Relaxed structures from a DFT study of interstitial C near the interface of SiO2 on the polar faces of 4H-SiC

They can include metastable forms and reference structures, such as a clean host or a free molecule. Learned potentials proposed many of the starting structures, and made any amorphous part.

A periodic cell (C183H16O126Si240), relaxed in HSE06:
565
Lattice="10.6704 11.089 0 -11.524 11.089 0 -0.8096 0.6209 25.9901" pbc="T T T"
C 4.061 4.635 0.528
C 3.635 15.726 0.513
C 3.169 7.627 0.645
C 2.741 18.713 0.647
C 0.967 5.304 0.737
C -4.939 6.866 0.718
C 6.154 6.864 0.718
C -2.815 9.027 0.734
C 8.272 9.032 0.714
C 7.536 12.137 0.745
C -6.588 12.725 0.655
C 4.51 12.725 0.661
C 0.542 16.386 0.738
C 1.888 2.383 0.773
C -1.084 3.054 0.805
C -1.915 6.069 0.827
C 0.185 8.29 0.825
C -5.792 9.816 0.794
C 5.306 9.818 0.795
C -8.78 10.56 0.771
C 2.32 10.563 0.777
C -0.67 11.2 0.787
C 10.424 11.204 0.781
C -3.561 12.135 0.751
C 1.461 13.47 0.777
C -1.509 14.138 0.806
C -4.493 14.979 0.794
C 6.606 14.981 0.793
C -2.341 17.154 0.818
C -0.245 19.378 0.816
Si 2.75 5.854 1.185
Si -7.896 13.988 1.247
Si 3.202 13.988 1.244
Si 2.324 16.94 1.183
Si -6.222 8.087 1.347
Si 4.876 8.088 1.346
Si -4.062 10.326 1.284
Si 7.033 10.328 1.283
Si -5.788 16.219 1.31
Si 5.31 16.22 1.305
Si 0.607 3.581 1.397
Si -2.361 4.321 1.406
Si -3.243 7.321 1.372
Si 1.896 8.82 1.36
Si -1.111 9.499 1.401
Si -7.063 11.044 1.369
Si 4.036 11.045 1.375
Si -10.065 11.752 1.391
Si 1.035 11.751 1.398
Si -4.928 13.265 1.365
Si 6.17 13.266 1.364
Si 0.18 14.666 1.402
Si -2.788 15.406 1.405
Si -0.654 17.672 1.446
Si -3.672 18.41 1.358
Si 1.466 19.908 1.357
Si -1.544 20.589 1.387
Si -0.227 6.586 1.453
Si -1.89 12.452 1.515
Si 9.206 12.456 1.51
C 2.749 5.844 3.134
C 2.323 16.93 3.133
C -3.223 7.319 3.25
C -6.221 8.073 3.227
C 4.876 8.073 3.227
C 1.905 8.806 3.245
C -4.064 10.313 3.201
C 7.033 10.313 3.199
C -7.063 11.037 3.247
C -4.932 13.24 3.248
C 6.166 13.241 3.247
C -7.904 13.987 3.171
C 3.193 13.988 3.17
C -5.797 16.201 3.207
C 5.3 16.201 3.204
C -3.649 18.408 3.24
C 1.477 19.894 3.241
C 0.619 3.61 3.272
C -2.363 4.357 3.275
C -0.223 6.572 3.303
C -1.097 9.522 3.277
C 4.035 11.037 3.252
C -10.056 11.757 3.268
C 1.042 11.757 3.275
C -1.922 12.476 3.347
C 9.174 12.477 3.342
C 0.192 14.696 3.276
C -2.789 15.445 3.274
C -0.649 17.659 3.297
C -1.526 20.61 3.266
Si 2.341 4.126 3.827
Si 4.446 6.342 3.83
Si -4.507 8.573 3.844
Si 6.59 8.572 3.84
Si 4.881 14.477 3.849
Si 1.914 15.214 3.828
Si 4.019 17.43 3.829
Si 0.21 1.896 3.925
Si -0.653 4.844 3.9
Si -3.662 5.595 3.863
Si 1.496 7.073 3.86
Si -1.517 7.805 3.9
Si -7.492 9.308 3.87
Si 3.606 9.308 3.874
Si 0.619 10.027 3.893
Si -2.373 10.75 3.909
Si 8.724 10.75 3.903
Si -5.354 11.518 3.867
Si 5.743 11.518 3.868
Si -8.34 12.268 3.861
Si 2.758 12.269 3.865
Si -0.217 12.984 3.932
Si -3.227 13.721 3.898
Si 7.87 13.723 3.897
Si -6.216 14.476 3.85
Si -1.08 15.932 3.899
Si -4.088 16.683 3.861
Si 1.069 18.16 3.855
Si -1.944 18.892 3.892
Si 0.19 21.115 3.884
C 2.343 4.126 5.736
C 4.451 6.343 5.731
C -4.509 8.567 5.74
C 6.588 8.565 5.737
C -6.213 14.47 5.747
C 4.883 14.471 5.747
C 1.915 15.214 5.737
C -4.084 16.684 5.749
C 4.024 17.433 5.73
C 1.065 18.161 5.748
C 0.199 1.898 5.796
C -0.656 4.85 5.775
C -3.658 5.596 5.751
C 1.492 7.074 5.753
C -1.515 7.808 5.778
C -7.492 9.305 5.761
C 3.606 9.304 5.765
C 0.62 10.03 5.783
C -2.375 10.754 5.786
C 8.721 10.754 5.78
C -5.356 11.506 5.757
C 5.74 11.506 5.757
C -8.341 12.262 5.76
C 2.756 12.262 5.765
C -0.227 12.985 5.803
C -3.229 13.72 5.776
C 7.867 13.722 5.773
C -1.083 15.937 5.774
C -1.942 18.895 5.771
C 0.192 21.118 5.775
Si 0.639 3.629 6.38
Si -2.372 4.362 6.373
Si 2.762 5.844 6.384
Si -0.217 6.579 6.373
Si -3.235 7.328 6.365
Si -6.214 8.067 6.37
Si 4.883 8.066 6.372
Si 1.907 8.798 6.394
Si -1.088 9.531 6.404
Si -4.084 10.278 6.399
Si 7.012 10.277 6.394
Si -7.061 11.026 6.389
Si 4.035 11.026 6.393
Si -10.043 11.757 6.4
Si 1.054 11.757 6.409
Si -1.947 12.484 6.39
Si 9.149 12.484 6.383
Si -4.94 13.226 6.379
Si 6.155 13.227 6.377
Si -7.912 13.982 6.386
Si 3.184 13.982 6.389
Si 0.212 14.717 6.383
Si -2.798 15.449 6.375
Si -5.797 16.2 6.362
Si 5.3 16.201 6.362
Si 2.334 16.932 6.383
Si -0.644 17.666 6.37
Si -3.662 18.416 6.361
Si 1.479 19.886 6.386
Si -1.516 20.619 6.395
C -2.369 4.359 8.248
C -0.213 6.583 8.246
C -3.238 7.335 8.238
C -5.8 16.201 8.243
C 5.296 16.202 8.242
C -0.64 17.67 8.243
C -3.665 18.421 8.234
C 0.644 3.63 8.254
C 2.758 5.842 8.279
C -6.212 8.065 8.263
C 4.884 8.064 8.265
C -9.191 8.796 8.273
C 1.906 8.797 8.283
C -1.087 9.536 8.286
C -4.084 10.281 8.288
C 7.009 10.279 8.282
C -7.062 11.022 8.283
C 4.032 11.021 8.288
C -10.046 11.76 8.286
C 1.051 11.76 8.296
C -1.949 12.48 8.26
C 9.146 12.481 8.251
C -4.944 13.215 8.26
C 6.149 13.216 8.257
C -7.911 13.975 8.282
C 3.184 13.975 8.286
C 0.217 14.717 8.259
C -2.795 15.446 8.251
C 2.331 16.93 8.278
C -1.516 20.623 8.275
Si -1.059 3.107 8.841
Si -1.936 6.117 8.822
Si -1.484 14.195 8.85
Si -4.534 14.947 8.835
Si 6.562 14.947 8.832
Si -2.363 17.204 8.822
Si 1.052 5.348 8.908
Si -4.935 6.832 8.887
Si -7.908 7.565 8.91
Si 3.187 7.565 8.918
Si 0.197 8.301 8.902
Si -2.803 9.047 8.905
Si -5.789 9.784 8.919
Si 5.305 9.783 8.92
Si -8.765 10.522 8.905
Si 2.33 10.522 8.918
Si -11.765 11.266 8.894
Si -0.665 11.267 8.91
Si -3.651 12.007 8.917
Si 7.442 12.007 8.907
Si -6.643 12.741 8.937
Si 4.452 12.741 8.94
Si -9.615 13.492 8.916
Si 1.481 13.491 8.926
Si -7.492 15.698 8.916
Si 3.605 15.697 8.916
Si 0.625 16.435 8.909
Si -5.362 17.92 8.887
Si -0.23 19.389 8.892
Si -3.232 20.134 8.895
C -1.047 3.095 10.698
C -1.936 6.122 10.668
C -1.472 14.182 10.708
C -4.543 14.935 10.683
C 6.552 14.936 10.679
C -2.364 17.209 10.668
C 1.051 5.345 10.813
C -4.933 6.83 10.782
C -7.902 7.565 10.811
C 3.191 7.565 10.823
C 0.192 8.295 10.79
C -2.805 9.046 10.797
C -5.788 9.784 10.82
C 5.303 9.781 10.822
C -8.768 10.522 10.788
C 2.324 10.523 10.805
C -11.772 11.272 10.778
C -0.67 11.275 10.798
C -3.647 12.012 10.825
C 7.442 12.01 10.811
C -9.618 13.5 10.817
C 1.478 13.499 10.829
C -7.488 15.698 10.82
C 3.609 15.697 10.82
C 0.624 16.431 10.816
C -5.362 17.918 10.781
C -0.234 19.382 10.779
C -3.237 20.132 10.784
C -6.646 12.739 10.863
C 4.448 12.738 10.867
Si -2.368 4.355 11.081
Si -2.794 15.443 11.088
Si -1.521 1.424 11.427
Si 0.603 3.626 11.443
Si -5.328 5.092 11.383
Si -0.259 6.561 11.393
Si -3.217 7.299 11.384
Si -9.199 8.796 11.399
Si 1.894 8.797 11.42
Si -1.086 9.543 11.393
Si -4.08 10.281 11.441
Si 7.013 10.279 11.43
Si -10.056 11.761 11.377
Si 1.042 11.764 11.407
Si -4.921 13.252 11.448
Si 6.173 13.253 11.443
Si -5.755 16.18 11.385
Si 2.337 16.932 11.446
Si -0.687 17.65 11.39
Si -3.646 18.387 11.381
Si -1.519 20.629 11.37
Si 2.762 5.841 11.456
Si -6.197 8.061 11.459
Si 4.898 8.058 11.464
Si -7.075 10.997 11.469
Si 4.018 10.996 11.48
Si -1.938 12.515 11.453
Si -7.926 13.992 11.492
Si 3.17 13.991 11.499
Si 0.175 14.711 11.457
C -2.363 4.339 12.803
C -2.787 15.426 12.81
C -10.056 11.76 13.225
C -1.522 20.641 13.231
C -5.283 5.081 13.262
C -0.287 6.529 13.292
C -3.199 7.267 13.278
C -9.217 8.79 13.269
C 1.874 8.792 13.293
C -1.084 9.557 13.26
C -4.082 10.282 13.332
C 7.013 10.279 13.317
C 1.045 11.766 13.262
C -5.71 16.167 13.262
C 2.357 16.949 13.347
C -0.715 17.62 13.289
C -3.628 18.356 13.275
C -1.532 1.45 13.383
C 0.562 3.63 13.39
C 2.781 5.853 13.364
C -6.18 8.059 13.4
C 4.916 8.051 13.405
C -7.078 10.979 13.389
C 4.015 10.976 13.403
C -1.943 12.542 13.428
C -4.905 13.264 13.378
C 6.187 13.268 13.374
C 0.135 14.717 13.412
C -7.945 14.01 13.451
C 3.149 14.012 13.46
Si -0.908 4.789 13.832
Si -3.462 5.434 13.783
Si -1.503 7.812 13.837
Si -10.492 10.03 13.824
Si -1.334 15.882 13.839
Si -3.89 16.524 13.784
Si -1.934 18.902 13.832
Si 0.202 1.874 13.922
Si -2.747 2.879 13.853
Si -6.544 6.302 13.911
Si 4.553 6.292 13.923
Si 1.417 7.067 13.897
Si 0.614 10.044 13.88
Si -2.37 10.775 13.926
Si 8.724 10.775 13.902
Si -8.37 12.233 13.922
Si -3.171 13.97 13.869
Si 0.993 18.161 13.881
Si -4.434 8.526 13.959
Si 6.661 8.526 13.954
Si -7.547 9.219 14.024
Si 3.551 9.207 14.036
Si -5.361 11.521 13.972
Si 5.737 11.52 13.958
Si 2.73 12.235 13.958
Si -0.204 12.962 13.993
Si -6.177 14.5 13.953
Si 4.914 14.506 13.955
Si 1.817 15.293 14.042
Si 2.242 4.189 14.053
C -2.379 4.397 15.119
C -2.808 15.497 15.126
H 1.257 7.131 15.346
H 0.843 18.241 15.328
O 4.801 6.148 15.55
O -6.306 6.177 15.539
O -1.555 7.94 15.466
O -10.462 10.167 15.468
O 0.665 10.211 15.523
O 8.737 10.52 15.532
O -8.603 12.097 15.544
O -1.985 19.041 15.46
O 0.361 1.642 15.562
O -4.099 8.561 15.589
O 6.996 8.569 15.583
O -7.778 8.96 15.647
O -2.36 10.512 15.555
O -5.487 11.549 15.593
O 5.634 11.545 15.574
O 2.52 12.114 15.587
O -5.999 14.707 15.58
O 5.06 14.725 15.586
O 2.002 4.46 15.677
O 3.321 8.915 15.651
O -0.002 12.744 15.653
O 1.568 15.614 15.656
Si -2.6 9.001 16.119
Si -10.063 11.615 16.093
Si -3.032 20.104 16.111
H -2.395 4.433 16.204
Si 1.098 11.628 16.215
H -2.826 15.538 16.211
Si -6.322 15.99 16.514
Si 4.753 16.019 16.508
H -0.765 1.765 17.063
Si 2.425 5.094 17.125
O 2.46 6.713 17.095
Si 3.069 8.219 17.113
Si -8.015 8.29 17.118
Si 5.755 11.843 17.142
H -1.143 12.858 17.093
Si 1.967 16.274 17.092
O 1.989 17.895 17.107
Si -5.317 11.836 17.162
O -4.093 12.87 17.344
O 6.942 12.908 17.362
O -7.612 15.62 17.407
O 3.447 15.715 17.407
O -4.814 5.276 17.629
O -5.232 16.363 17.64
O -2.315 8.943 17.682
O 4.405 12.525 17.737
O -2.758 20.06 17.679
O -6.56 8.2 17.796
O 4.522 8.186 17.805
O 6.053 10.41 17.846
O 1.223 11.48 17.814
O -6.651 12.516 17.815
O -1.182 1.457 17.876
O -5.019 10.399 17.864
C -9.919 11.741 17.959
O -1.526 12.646 17.952
O 2.061 9.072 18.052
O -8.957 9.21 18.077
O -10.094 12.913 18.211
O 1.077 15.717 18.321
O 1.586 4.568 18.4
Si 8.143 13.242 18.385
Si -2.93 13.27 18.394
O -2.335 3.767 18.499
O -2.798 14.893 18.506
Si -5.487 9.052 18.636
Si 5.576 9.072 18.629
O -2.109 6.472 18.706
O -2.532 17.601 18.691
Si -2.677 7.977 18.92
Si 1.48 10.304 18.928
Si -3.126 19.096 18.919
O -4.289 8.034 18.993
O -4.737 19.164 19.008
Si 4.114 13.308 19.129
Si -5.199 5.028 19.224
Si -9.529 10.288 19.151
Si -6.837 13.286 19.244
Si -5.583 16.08 19.237
O 2.564 13.727 19.266
O -5.796 14.486 19.391
O 5.065 14.565 19.372
Si -2.369 5.062 19.475
Si -2.791 16.197 19.471
O -8.301 13.83 19.579
Si 1.467 14.837 19.639
Si 1.951 3.711 19.745
H -6.239 5.928 19.714
O 0.077 10.015 19.661
H -6.704 16.874 19.73
O -3.349 12.588 19.801
O 7.747 12.563 19.798
O -0.301 21.026 19.772
O -6.146 9.503 20.026
O 4.89 9.567 19.991
O -3.853 5.206 20.104
O 2.526 10.645 20.139
O -4.261 16.385 20.12
O 0.122 14.121 20.181
O 0.596 3.023 20.317
O -2.048 8.603 20.255
O -6.46 12.172 20.34
O 4.523 12.264 20.282
O -2.501 19.706 20.266
O -8.498 10.523 20.392
O -1.291 4.853 20.648
O -1.703 15.968 20.634
Si 4.068 10.77 20.661
Si -1.01 9.702 20.812
Si -6.919 10.692 20.766
O 2.02 15.789 20.86
Si -1.456 20.764 20.876
O 2.42 4.734 20.95
Si -0.498 3.624 21.349
O -1.845 10.998 21.294
O 9.255 10.997 21.322
Si -2.825 12.287 21.291
Si 8.253 12.275 21.297
Si -0.913 14.713 21.286
O -1.946 13.576 21.739
O -1.554 2.481 21.757
O 1.035 6.751 21.807
O 0.635 17.815 21.777
O -0.266 9.05 22.093
Si 1.63 5.303 22.234
O 4.524 10.692 22.214
O 6.928 12.038 22.219
Si 1.249 16.363 22.17
O -0.739 20.09 22.157
O -6.434 10.613 22.3
O -4.119 12.07 22.258
O 0.016 15.326 22.483
O 0.38 4.284 22.561
Si 0.166 7.679 22.798
Si -0.245 18.709 22.8
Si 5.625 11.535 23.067
Si -5.402 11.559 23.125
O -1.152 6.828 23.245
O -1.551 17.838 23.227
O 2.133 16.604 23.503
O 2.506 5.556 23.573
O -6.296 12.683 23.831
O 4.798 12.663 23.844
O -2.275 4.472 24.134
O 1.112 7.971 24.085
O -2.697 15.533 24.131
O 0.707 18.989 24.084
O -7.45 14.797 24.233
O 3.7 14.797 24.245
O -1.342 2.04 24.345
O -6.006 6.003 24.332
O -7.173 8.178 24.296
O 3.926 8.18 24.291
O -4.439 8.286 24.301
O -8.733 10.104 24.346
O 6.161 10.654 24.298
O -1.776 13.105 24.344
O -6.45 17.08 24.339
O -4.854 19.339 24.308
O 2.404 10.131 24.364
O -2.353 10.349 24.374
O -4.871 10.728 24.39
O -11.102 11.258 24.354
O 0.012 11.257 24.357
O -8.888 12.658 24.379
O 2.204 12.684 24.39
O -2.819 21.475 24.361
Si -1.52 5.891 24.5
Si -1.937 16.943 24.503
Si -7.855 16.275 24.636
Si 3.265 16.273 24.617
Si -5.78 7.527 24.843
Si 5.312 7.516 24.842
Si -8.666 8.556 24.791
Si 2.436 8.575 24.789
Si -7.447 13.301 24.758
Si 3.658 13.3 24.766
Si -3.76 9.679 24.878
Si 7.309 9.679 24.851
Si -9.601 11.318 24.919
Si 1.51 11.331 24.927
Si -1.454 11.62 24.916
Si 9.629 11.636 24.91
Si -2.303 3.13 25.073
Si -2.728 14.2 25.076
O -0.113 5.683 25.318
O -0.528 16.738 25.321
O -2.566 6.769 25.383
O -4.086 13.242 25.368
O 7.019 13.238 25.361
O -2.972 17.84 25.376
H 0.997 3.013 25.668
H -4.842 4.501 25.69
H -0.646 8.868 25.722
H -6.633 10.444 25.692
H 4.465 10.45 25.693
H 0.567 14.098 25.673
H -5.273 15.59 25.691
H -1.074 19.955 25.712
